Relaxed point defects in MgCdAgAlTe4 (I-4)

Each is one defect in a periodic cell, named by the atoms that it adds and removes. Nearby atoms may have rearranged, and its site needn't be the most stable one. Unless it was free, the lattice is the bulk crystal's, which may come from another functional.

Al in place of one Ag atom (Ag5Al7Cd6Mg6Te24, charge +1, atomic moments summing to 0.5 μB), relaxed in r2SCAN:
48
Lattice="3.188 -9.564 -6.4077 3.188 9.564 -6.4077 9.564 -3.188 6.4077" pbc="T T T"
Cd 6.457 -3.197 -9.603
Te 11.08 -1.5 -8.059
Te 8.072 1.486 -8.136
Te 8.089 -4.909 -8.03
Te 4.751 -1.432 -7.978
Te 4.668 4.879 -8.041
Ag 6.387 -6.416 -6.405
Mg 3.189 -3.178 -6.369
Mg 9.613 -3.213 -6.433
Al 6.416 0.1 -6.356
Mg 9.545 3.167 -6.402
Ag 6.37 6.369 -6.409
Te 7.932 -8.064 -4.799
Te 4.886 -4.705 -4.796
Te 7.829 -1.729 -4.796
Te 14.25 -1.686 -4.777
Te 11.252 1.671 -4.803
Te 7.866 4.673 -4.781
Te 4.881 8.068 -4.791
Te 11.278 -4.674 -4.737
Te 4.78 1.677 -4.73
Al 6.442 -9.589 -3.271
Cd 9.584 -6.382 -3.195
Cd 3.143 -6.322 -3.247
Al 6.337 -3.242 -3.174
Al 12.754 -3.131 -3.192
Cd 9.566 0.024 -3.23
Al 6.404 3.18 -3.199
Al 12.724 3.175 -3.208
Cd 3.095 -0.072 -3.142
Te 11.289 -8.04 -1.632
Te 7.857 -4.728 -1.634
Te 4.876 -1.703 -1.635
Te 11.208 -1.689 -1.637
Te 1.481 1.689 -1.616
Te 7.893 1.682 -1.645
Te 11.239 4.671 -1.639
Ag 9.592 -9.556 -0.031
Ag 9.515 -3.199 -0.004
Mg 6.4 -0.016 -0.019
Mg 12.687 0.032 -0.026
Ag 9.567 3.186 0.021
Mg 12.733 6.363 -0.009
Te 11.024 -4.891 1.623
Te 8.071 -1.491 1.639
Te 11.079 1.528 1.681
Cd 6.392 -3.198 3.192
Al 9.57 0.002 3.21

Al in place of one Cd atom (Ag6Al7Cd5Mg6Te24, charge +1), relaxed in r2SCAN:
48
Lattice="3.188 -9.564 -6.4077 3.188 9.564 -6.4077 9.564 -3.188 6.4077" pbc="T T T"
Cd 6.383 -3.208 -9.613
Al 6.371 3.181 -9.617
Te 7.959 1.602 -8.142
Te 4.785 4.761 -8.146
Te 8.049 -4.88 -8.01
Te 4.701 -1.517 -8.027
Te 11.038 -1.45 -8.03
Ag 6.336 -6.376 -6.393
Mg 9.561 -3.175 -6.406
Ag 6.37 0.025 -6.42
Mg 3.206 3.159 -6.402
Ag 6.382 6.328 -6.422
Te 7.88 -8.041 -4.778
Te 11.312 -4.629 -4.788
Te 7.814 -1.728 -4.783
Te 4.884 1.688 -4.758
Te 11.222 1.668 -4.787
Te 4.88 8.046 -4.79
Te 4.757 -4.796 -4.681
Te 14.36 -1.591 -4.686
Te 7.864 4.683 -4.733
Al 6.369 -9.548 -3.251
Cd 9.602 -6.345 -3.234
Al 6.345 -3.212 -3.16
Cd 3.187 -0.004 -3.21
Cd 9.513 -0.021 -3.211
Al 6.362 3.181 -3.167
Cd 9.567 6.378 -3.181
Al 12.775 -3.17 -3.15
Te 11.259 -8.069 -1.672
Te 1.503 1.695 -1.655
Te 7.881 -4.7 -1.642
Te 4.858 -1.696 -1.627
Te 11.245 -1.676 -1.635
Te 7.874 1.685 -1.619
Te 11.304 4.657 -1.632
Ag 9.596 -9.551 0.005
Mg 12.722 -6.4 -0.015
Mg 6.352 -6.343 0.006
Ag 9.556 -3.183 0
Mg 0.038 0.011 -0.014
Mg 6.372 -0.005 0.005
Ag 9.572 3.191 -0.007
Te 11.07 -4.883 1.62
Te 8.055 -1.508 1.638
Te 11.084 1.498 1.613
Al 9.574 -6.397 3.15
Al 9.576 -0.004 3.174

Cd in place of one Ag atom (Ag15Al16Cd17Mg16Te64, charge +1), relaxed in r2SCAN:
128
Lattice="12.752 12.752 0 -12.752 12.752 0 0 12.752 12.8153" pbc="T T T"
Ag -3.2 9.562 0.009
Ag 3.185 9.57 -0.001
Mg -6.384 12.743 0.004
Mg -0.001 12.746 0.019
Mg 6.382 12.748 0.001
Ag -3.178 15.944 0.001
Ag 3.202 15.944 0.006
Mg -6.376 19.124 -0.001
Mg 6.376 19.121 0
Te 1.693 4.881 1.632
Te -1.686 7.872 1.633
Te 4.685 7.868 1.627
Te 8.078 11.247 1.641
Te -4.689 11.257 1.635
Te 1.692 11.25 1.637
Te -8.073 14.25 1.644
Te -1.688 14.246 1.636
Te 4.694 14.239 1.632
Te 11.07 14.247 1.623
Te -4.68 17.631 1.629
Te 1.692 17.622 1.632
Te 8.068 17.628 1.635
Te -1.689 20.616 1.627
Te 4.69 20.619 1.633
Te 1.691 24.002 1.623
Cd -0.048 3.242 3.168
Al -3.195 6.386 3.196
Al 3.186 6.384 3.205
Cd -6.361 9.551 3.19
Cd -0.004 9.571 3.206
Cd 6.362 9.566 3.202
Al -9.538 12.71 3.186
Al -3.183 12.747 3.205
Al 3.19 12.75 3.203
Al 9.545 12.786 3.182
Cd -6.36 15.942 3.204
Cd 0.004 15.936 3.205
Cd 6.364 15.951 3.191
Al -3.181 19.117 3.206
Al 3.203 19.108 3.194
Cd 0.052 22.26 3.162
Te -1.711 23.956 4.743
Te 1.712 27.039 4.741
Te 1.689 7.876 4.768
Te 4.68 11.246 4.774
Te -1.692 11.251 4.777
Te -4.68 14.247 4.767
Te 1.693 14.245 4.767
Te 8.057 14.248 4.769
Te -8.064 17.626 4.764
Te -1.69 17.619 4.774
Te 4.687 17.622 4.78
Te 11.054 17.644 4.784
Te -4.687 20.625 4.757
Te 1.699 20.6 4.773
Te 8.067 20.623 4.775
Te 4.698 23.996 4.775
Ag 0.002 6.397 6.41
Mg -3.185 9.562 6.405
Mg 3.184 9.562 6.408
Ag -6.359 12.754 6.405
Ag 0.003 12.758 6.405
Ag 6.36 12.758 6.401
Mg -3.185 15.932 6.408
Mg 3.184 15.932 6.405
Mg -9.533 15.972 6.436
Mg 9.531 15.964 6.379
Ag -6.373 19.134 6.402
Ag -0.002 19.115 6.408
Ag 6.381 19.127 6.41
Mg -3.22 22.278 6.435
Mg 3.222 22.277 6.376
Cd -0.002 25.502 6.405
Te 1.499 11.057 8.038
Te -1.495 14.441 8.041
Te 4.874 14.44 8.042
Te -4.874 17.435 8.035
Te 1.501 17.43 8.041
Te -7.875 20.814 8.036
Te -1.504 20.802 8.041
Te 11.255 20.822 8.044
Te -4.898 23.802 8.033
Te 7.883 23.81 8.04
Te 4.899 27.199 8.034
Te 1.505 30.198 8.04
Te 7.879 17.434 8.052
Te 4.88 20.811 8.05
Te 1.54 23.785 8.066
Te -1.539 27.209 8.073
Cd -3.182 12.756 9.607
Cd 3.182 12.75 9.606
Al -6.359 15.947 9.617
Al 0 15.936 9.608
Al 6.367 15.935 9.608
Cd -9.551 19.143 9.624
Cd -3.202 19.114 9.624
Cd 3.184 19.118 9.608
Cd 9.568 19.139 9.609
Al -12.745 22.315 9.609
Al -6.389 22.302 9.618
Al -0.042 22.292 9.628
Al 6.39 22.314 9.606
Cd -3.251 25.458 9.648
Cd 3.246 25.545 9.642
Al 0.046 28.707 9.628
Te 1.499 14.44 11.179
Te -1.494 17.436 11.176
Te 4.879 17.435 11.179
Te -4.883 20.812 11.183
Te 1.493 20.823 11.172
Te 7.873 20.813 11.185
Te -7.876 23.814 11.174
Te -1.505 23.816 11.186
Te 4.885 23.804 11.179
Te 11.256 23.81 11.171
Te -4.886 27.196 11.19
Te 1.503 27.179 11.19
Te 7.875 27.185 11.182
Te -1.493 30.176 11.165
Te 4.881 30.186 11.176
Te 1.493 33.562 11.183
Mg 0.001 12.747 12.792
Ag 3.185 15.947 12.811
Ag -3.192 15.952 12.805
Mg -0.006 19.128 12.811
Ag -9.556 22.308 12.803
Ag 9.572 22.319 12.806
Mg 0.006 31.867 12.811

Al in place of one Mg atom (Ag16Al17Cd16Mg15Te64, charge +1), relaxed in r2SCAN:
128
Lattice="12.752 12.752 0 -12.752 12.752 0 0 12.752 12.8153" pbc="T T T"
Ag -3.184 9.575 -0.001
Mg -6.352 12.745 0
Mg -0.002 12.744 -0.001
Mg 6.347 12.741 0
Ag 3.184 15.932 -0.001
Mg 0.002 19.087 -0.001
Mg 6.371 19.121 0.002
Ag -3.176 22.316 0.01
Te 11.131 14.189 1.547
Te 1.618 24.054 1.546
Te 1.698 4.895 1.609
Te -1.691 7.874 1.636
Te 4.686 7.868 1.623
Te 8.05 11.236 1.619
Te -4.68 11.251 1.642
Te 1.689 11.251 1.633
Te -1.688 14.239 1.632
Te 4.679 14.24 1.64
Te -8.05 14.258 1.614
Te -4.682 17.625 1.628
Te 1.692 17.613 1.642
Te 8.067 17.613 1.639
Te -1.69 20.595 1.618
Te 4.681 20.631 1.641
Cd 0.037 3.221 3.182
Al -3.185 6.373 3.197
Al 3.195 6.382 3.203
Cd -6.365 9.565 3.204
Cd 0.002 9.57 3.2
Al 3.186 12.739 3.206
Al -9.573 12.805 3.171
Al -3.182 12.751 3.206
Cd -0.006 15.927 3.203
Cd 6.357 15.937 3.205
Cd -6.363 15.952 3.21
Al -3.19 19.11 3.209
Al 3.186 19.118 3.203
Cd -6.391 22.3 3.211
Cd -0.035 22.281 3.191
Al -3.181 25.444 3.175
Te 8.106 14.24 4.724
Te 4.64 24.006 4.726
Te 1.685 7.87 4.769
Te -1.692 11.245 4.776
Te 4.691 11.251 4.779
Te -4.692 14.239 4.769
Te 1.691 14.241 4.77
Te -8.074 17.621 4.769
Te -1.687 17.618 4.781
Te 4.675 17.623 4.787
Te 11.064 17.609 4.757
Te -4.683 20.62 4.765
Te 1.685 20.63 4.758
Te 8.072 20.618 4.775
Te -1.679 23.991 4.762
Te 1.668 27.001 4.755
Mg -3.182 9.561 6.408
Ag 0.003 12.748 6.396
Ag 6.392 12.773 6.396
Mg -3.198 15.931 6.403
Mg 3.178 15.923 6.412
Ag -6.377 19.127 6.4
Ag 0.018 19.117 6.419
Ag 6.377 19.129 6.41
Ag 12.73 19.141 6.41
Mg -9.557 22.305 6.4
Mg -3.191 22.302 6.409
Mg 3.182 22.318 6.404
Ag -0.006 25.503 6.416
Ag 6.361 25.489 6.392
Mg -3.181 28.678 6.403
Mg 3.184 28.691 6.407
Te -1.502 14.419 8.049
Te -4.879 17.428 8.04
Te 7.876 17.423 8.033
Te -7.872 20.814 8.042
Te -1.494 20.809 8.037
Te 4.881 20.824 8.035
Te -4.874 23.811 8.037
Te 1.498 23.809 8.037
Te -1.5 27.187 8.041
Te 4.872 27.184 8.035
Te 1.491 30.188 8.034
Te 1.51 11.068 8.05
Te 4.869 14.43 8.056
Te 1.495 17.391 8.086
Te 11.261 20.853 8.086
Te 7.887 23.813 8.05
Al -0.055 15.927 9.636
Cd -9.55 19.109 9.596
Cd -3.205 19.141 9.598
Cd 3.186 19.143 9.608
Al -12.692 22.315 9.636
Al -6.363 22.303 9.605
Al -0.005 22.316 9.604
Al 6.379 22.315 9.614
Cd -9.527 25.46 9.623
Cd -3.182 25.498 9.612
Cd 3.178 25.506 9.611
Cd 9.529 25.54 9.62
Al -6.37 28.684 9.613
Al 0.006 28.681 9.606
Al 6.364 28.691 9.603
Cd -3.186 31.865 9.61
Te -1.513 17.447 11.189
Te 4.87 17.431 11.169
Te -4.88 20.812 11.19
Te 1.492 20.819 11.172
Te 7.887 20.817 11.178
Te -7.854 23.797 11.196
Te -1.495 23.809 11.176
Te 4.87 23.807 11.17
Te -4.875 27.185 11.178
Te 1.492 27.184 11.183
Te 7.848 27.192 11.198
Te -1.498 30.174 11.17
Te 4.876 30.18 11.182
Te 1.508 33.54 11.195
Te 1.443 14.36 11.261
Te 11.31 23.876 11.257
Ag -3.196 15.94 12.804
Ag 3.186 15.941 12.808
Mg -0.006 19.148 12.81
Ag -9.568 22.312 12.807
Ag 3.18 22.32 12.81
Al 12.749 25.497 12.811
Ag -3.183 28.685 12.814
Mg -6.373 31.874 12.81

Ag in place of one Cd atom (Ag17Al16Cd15Mg16Te64, charge -1), relaxed in r2SCAN:
128
Lattice="12.752 12.752 0 -12.752 12.752 0 0 12.752 12.8153" pbc="T T T"
Ag 3.17 3.226 0.024
Mg 0.029 6.346 0.048
Mg 6.368 6.373 0
Ag -3.185 9.563 0.01
Ag 3.185 9.561 -0.001
Mg 6.377 12.743 -0.001
Mg -6.388 12.755 0.01
Mg 12.719 12.774 0.047
Ag 9.575 15.916 0.023
Mg 6.382 19.116 0.01
Ag 3.182 22.328 0.009
Te -1.693 7.864 1.639
Te 4.695 7.875 1.635
Te 8.055 11.246 1.635
Te -4.688 11.257 1.635
Te 1.686 11.251 1.639
Te -8.079 14.24 1.636
Te -1.69 14.245 1.632
Te 4.69 14.248 1.634
Te -4.691 17.623 1.634
Te 1.69 17.629 1.634
Te 8.076 17.638 1.64
Te -1.688 20.621 1.634
Te 4.687 20.618 1.632
Te 1.692 24.013 1.641
Te 1.666 4.852 1.672
Te 11.08 14.269 1.664
Al 3.168 6.35 3.165
Cd -0.001 9.54 3.206
Cd 6.375 9.564 3.193
Al -3.188 12.747 3.207
Al 3.192 12.748 3.2
Al 9.585 12.771 3.162
Cd -6.407 15.94 3.2
Cd -0.002 15.941 3.203
Cd 6.401 15.941 3.202
Ag 12.743 15.942 3.206
Al -3.191 19.123 3.198
Al 3.192 19.126 3.207
Al 9.589 19.107 3.243
Cd -0.003 22.338 3.203
Cd 6.374 22.317 3.212
Al 3.164 25.523 3.243
Te 11.084 17.611 4.745
Te 1.663 27.017 4.738
Te 1.699 7.864 4.766
Te -1.69 11.247 4.776
Te 4.682 11.249 4.775
Te 1.691 14.247 4.77
Te 8.076 14.243 4.763
Te -4.69 14.251 4.764
Te -8.079 17.629 4.772
Te -1.696 17.624 4.777
Te 4.686 17.62 4.774
Te -4.684 20.62 4.769
Te 1.687 20.624 4.767
Te 8.06 20.633 4.767
Te -1.702 24.006 4.769
Te 4.687 23.991 4.773
Mg 3.181 9.554 6.398
Ag -6.382 12.753 6.404
Ag -0.001 12.757 6.417
Ag 6.384 12.763 6.397
Mg -3.194 15.932 6.41
Mg 3.188 15.937 6.412
Mg 9.592 15.966 6.359
Ag -6.384 19.124 6.398
Ag -0.001 19.133 6.415
Ag 6.387 19.128 6.408
Ag 12.727 19.122 6.384
Mg -3.185 22.317 6.397
Mg 3.189 22.314 6.406
Mg 9.561 22.305 6.407
Ag 0.026 25.514 6.381
Mg 3.161 28.652 6.361
Te 1.505 11.056 8.044
Te 4.878 14.439 8.045
Te -4.878 17.433 8.044
Te 1.499 17.431 8.049
Te 7.887 17.422 8.033
Te -7.875 20.818 8.042
Te -1.504 20.82 8.046
Te 4.877 20.812 8.044
Te 11.261 20.821 8.043
Te -4.876 23.808 8.039
Te 1.494 23.804 8.041
Te 7.878 23.81 8.043
Te -1.497 27.194 8.024
Te 4.871 27.199 8.035
Te 1.501 30.18 8.023
Te -1.5 14.445 8.051
Cd 3.175 12.765 9.624
Al 0 15.939 9.631
Al 6.382 15.945 9.607
Cd -3.18 19.119 9.623
Cd 3.187 19.13 9.622
Cd 9.564 19.128 9.597
Al -6.375 22.314 9.612
Al 0.007 22.308 9.616
Al 6.378 22.311 9.609
Al 12.749 22.319 9.616
Cd -3.181 25.517 9.598
Cd 3.187 25.502 9.598
Cd 9.563 25.503 9.621
Al 0.002 28.688 9.59
Al 6.373 28.681 9.607
Cd 3.177 31.869 9.598
Te 1.489 14.439 11.201
Te -1.495 17.436 11.196
Te 4.881 17.43 11.177
Te -4.882 20.811 11.185
Te 1.485 20.803 11.191
Te 7.873 20.808 11.179
Te -7.874 23.812 11.178
Te -1.501 23.811 11.174
Te 4.877 23.81 11.172
Te 11.264 23.819 11.185
Te -4.886 27.183 11.18
Te 1.492 27.186 11.173
Te 7.867 27.192 11.183
Te -1.494 30.187 11.166
Te 4.881 30.19 11.173
Te 1.497 33.564 11.181
Ag 9.565 22.327 12.812
Mg -0.001 25.497 12.811
Ag -3.19 28.697 12.802
Ag 3.188 28.693 12.805
Mg -0.004 31.875 12.81

One Ag vacancy (Ag15Al16Cd16Mg16Te64, charge -1), relaxed in r2SCAN:
127
Lattice="12.752 12.752 0 -12.752 12.752 0 0 12.752 12.8153" pbc="T T T"
Ag 3.19 3.198 0.008
Mg 0.005 6.366 0.004
Ag -9.569 9.58 0.007
Ag 3.192 9.566 -0.001
Mg 6.371 12.74 -0.001
Ag 9.568 15.931 0.011
Mg -6.377 19.125 0.002
Mg -0.01 19.131 0.005
Mg 6.374 19.124 -0.001
Ag -3.186 22.319 0.013
Mg -0.003 25.5 0.023
Te -1.69 7.862 1.637
Te 4.69 7.867 1.643
Te -4.687 11.25 1.636
Te 1.688 11.256 1.634
Te 8.066 11.256 1.642
Te -8.066 14.244 1.64
Te -1.686 14.244 1.63
Te 4.687 14.248 1.635
Te 11.062 14.242 1.648
Te -4.686 17.636 1.645
Te 1.692 17.637 1.637
Te 8.064 17.63 1.636
Te 4.688 20.622 1.634
Te 1.694 24.013 1.648
Te 1.676 4.86 1.657
Te -1.67 20.644 1.658
Cd 0.001 9.56 3.201
Al 3.192 12.748 3.203
Al -3.188 12.752 3.201
Cd -6.387 15.944 3.203
Cd -0.004 15.948 3.199
Cd 6.386 15.933 3.219
Al -9.563 19.112 3.205
Al -3.183 19.144 3.205
Al 3.177 19.147 3.216
Al 9.576 19.107 3.216
Cd -6.366 22.318 3.205
Cd 6.359 22.328 3.218
Al -3.153 25.463 3.242
Al 3.15 25.55 3.243
Cd -0.056 22.409 3.273
Cd 0.059 28.611 3.271
Te 1.692 7.867 4.771
Te -1.695 11.246 4.775
Te 4.685 11.25 4.779
Te -4.689 14.246 4.77
Te 1.692 14.251 4.768
Te 8.079 14.251 4.774
Te -8.085 17.609 4.787
Te -1.694 17.631 4.777
Te 4.68 17.633 4.776
Te 11.063 17.596 4.774
Te -4.67 20.64 4.781
Te 8.068 20.62 4.767
Te 1.685 20.654 4.769
Te 4.664 24.001 4.778
Te -1.604 24.151 4.878
Te 1.589 26.853 4.879
Ag -0.002 12.759 6.408
Mg -3.194 15.94 6.406
Mg 3.191 15.94 6.411
Ag -6.377 19.133 6.393
Ag 6.374 19.137 6.421
Ag 0.003 19.152 6.406
Mg -9.562 22.308 6.408
Mg 9.558 22.307 6.41
Mg -3.128 22.375 6.359
Ag -6.357 25.507 6.413
Ag 6.354 25.509 6.408
Mg 3.125 28.624 6.358
Ag -0.002 31.864 6.405
Mg 3.126 22.37 6.46
Mg -3.128 28.631 6.461
Te 1.359 23.9 7.945
Te -1.348 27.1 7.935
Te 1.501 11.058 8.043
Te -1.501 14.445 8.046
Te 4.884 14.445 8.046
Te -4.883 17.432 8.044
Te 1.499 17.437 8.042
Te 7.891 17.423 8.033
Te -7.869 20.82 8.046
Te -1.498 20.833 8.043
Te 4.863 20.833 8.037
Te 11.255 20.814 8.043
Te -4.846 23.816 8.045
Te 7.869 23.808 8.042
Te 4.847 27.187 8.045
Te 1.499 30.169 8.041
Cd 3.106 25.445 9.548
Cd -3.103 25.565 9.544
Cd 3.192 12.757 9.615
Al 0.004 15.941 9.616
Cd -3.181 19.142 9.596
Cd 3.189 19.139 9.614
Al -6.355 22.326 9.601
Al 0.047 22.347 9.579
Al 6.364 22.315 9.616
Cd 9.556 25.503 9.614
Al -6.359 28.691 9.615
Al -0.045 28.655 9.576
Al 6.357 28.678 9.599
Cd -3.19 31.874 9.616
Cd 3.176 31.867 9.594
Al -0.001 35.064 9.614
Te 1.494 14.436 11.189
Te -1.502 17.435 11.177
Te 4.883 17.437 11.174
Te -4.88 20.813 11.184
Te 1.495 20.812 11.184
Te 7.869 20.816 11.183
Te -7.867 23.811 11.175
Te -1.492 23.809 11.165
Te 4.861 23.825 11.161
Te 11.255 23.814 11.181
Te -4.862 27.175 11.164
Te 1.489 27.192 11.171
Te 7.862 27.191 11.181
Te -1.498 30.187 11.177
Te 4.878 30.189 11.175
Te 1.497 33.565 11.182
Ag -3.175 22.326 12.807
Mg -6.373 25.508 12.813
Mg -0.001 25.5 12.791
Ag -3.197 28.699 12.814
Ag 3.176 28.69 12.804

Mg in place of one Al atom (Ag16Al15Cd16Mg17Te64, charge -1), relaxed in r2SCAN:
128
Lattice="12.752 12.752 0 -12.752 12.752 0 0 12.752 12.8153" pbc="T T T"
Ag 3.189 3.196 0.002
Mg -0.002 6.379 0.004
Mg 0.027 12.729 0.001
Ag 3.21 15.932 0.017
Ag 9.558 15.944 0
Ag -3.215 15.957 0.016
Mg -0.032 19.145 0.002
Mg -0.002 25.496 0.004
Te 1.686 4.879 1.644
Te -1.695 7.872 1.634
Te 4.688 7.872 1.618
Te -4.687 11.255 1.639
Te 8.061 11.251 1.622
Te -8.062 14.243 1.631
Te -1.694 14.238 1.623
Te 11.063 14.246 1.637
Te 1.698 17.642 1.629
Te 8.064 17.637 1.637
Te 4.689 20.626 1.634
Te 1.697 24.008 1.64
Te 1.689 11.231 1.659
Te 4.706 14.245 1.658
Te -4.706 17.632 1.658
Te -1.692 20.646 1.656
Al 3.194 6.384 3.202
Cd -6.377 9.568 3.203
Cd -0.008 9.565 3.202
Cd 6.372 9.564 3.199
Al 3.194 12.744 3.202
Al 9.555 12.743 3.199
Al -9.567 12.761 3.211
Al -3.181 12.758 3.197
Cd -6.38 15.938 3.202
Cd -0.002 15.944 3.168
Cd 6.373 15.948 3.201
Al -3.196 19.135 3.203
Al 3.185 19.126 3.197
Al 9.569 19.123 3.21
Cd 0.004 22.319 3.201
Cd -0.004 28.694 3.23
Te 1.685 7.89 4.744
Te 8.042 14.247 4.741
Te -1.698 23.983 4.747
Te -1.701 11.246 4.773
Te 4.677 11.242 4.783
Te -4.688 14.246 4.766
Te 1.691 14.255 4.757
Te -8.053 17.627 4.751
Te -1.696 17.624 4.765
Te 4.682 17.629 4.771
Te 11.047 17.629 4.782
Te -4.69 20.629 4.778
Te 1.695 20.63 4.766
Te 8.065 20.628 4.767
Te 4.681 24 4.771
Te 1.698 27.001 4.778
Ag 0.01 6.394 6.39
Ag -6.383 12.76 6.41
Ag -0.001 12.757 6.397
Ag 6.373 12.755 6.407
Mg -3.195 15.938 6.4
Mg 3.19 15.938 6.401
Mg -9.553 15.973 6.409
Ag -6.38 19.131 6.413
Ag -0.003 19.137 6.4
Ag 6.38 19.129 6.411
Mg -9.569 22.3 6.409
Mg -3.192 22.321 6.407
Mg 3.183 22.318 6.411
Mg 9.565 22.309 6.411
Ag -0.019 25.488 6.385
Mg -3.21 28.656 6.403
Te 1.499 11.061 8.039
Te -1.5 14.443 8.042
Te 4.884 14.451 8.044
Te -4.882 17.428 8.043
Te 1.5 17.438 8.038
Te 7.882 17.447 8.041
Te -1.5 20.822 8.044
Te 4.879 20.821 8.039
Te 11.251 20.82 8.036
Te -4.89 23.8 8.04
Te 1.503 23.812 8.032
Te 7.872 23.809 8.035
Te -1.567 27.136 7.959
Te 4.872 27.182 8.047
Te 1.565 30.249 7.965
Te -7.867 20.828 8.05
Cd 3.194 12.751 9.606
Al 0 15.941 9.61
Cd -9.572 19.109 9.565
Cd -3.198 19.134 9.606
Cd 3.19 19.138 9.613
Al -6.377 22.316 9.606
Al -0.006 22.34 9.608
Al 6.381 22.312 9.613
Cd -3.188 25.524 9.55
Cd 9.557 25.499 9.611
Al -6.352 28.697 9.612
Mg 0.006 28.685 9.615
Al 6.354 28.688 9.611
Al 0.007 35.049 9.607
Cd 3.167 25.507 9.656
Cd -3.157 31.87 9.654
Te 1.493 14.436 11.182
Te -1.499 17.441 11.177
Te 4.881 17.44 11.174
Te -4.887 20.817 11.184
Te 1.483 20.819 11.175
Te 7.863 20.817 11.171
Te -7.871 23.813 11.179
Te -1.514 23.822 11.169
Te 4.892 23.799 11.169
Te 11.261 23.811 11.171
Te -4.881 27.18 11.181
Te 7.865 27.188 11.178
Te 4.88 30.197 11.182
Te 1.505 33.562 11.178
Te 1.56 27.117 11.269
Te -1.555 30.255 11.26
Mg 6.385 19.129 12.808
Ag -9.569 22.316 12.81
Ag -3.185 22.328 12.808
Ag 3.185 22.321 12.804
Ag 9.561 22.317 12.802
Mg -6.371 25.506 12.809
Mg 6.363 25.498 12.809
Mg 6.371 31.876 12.812
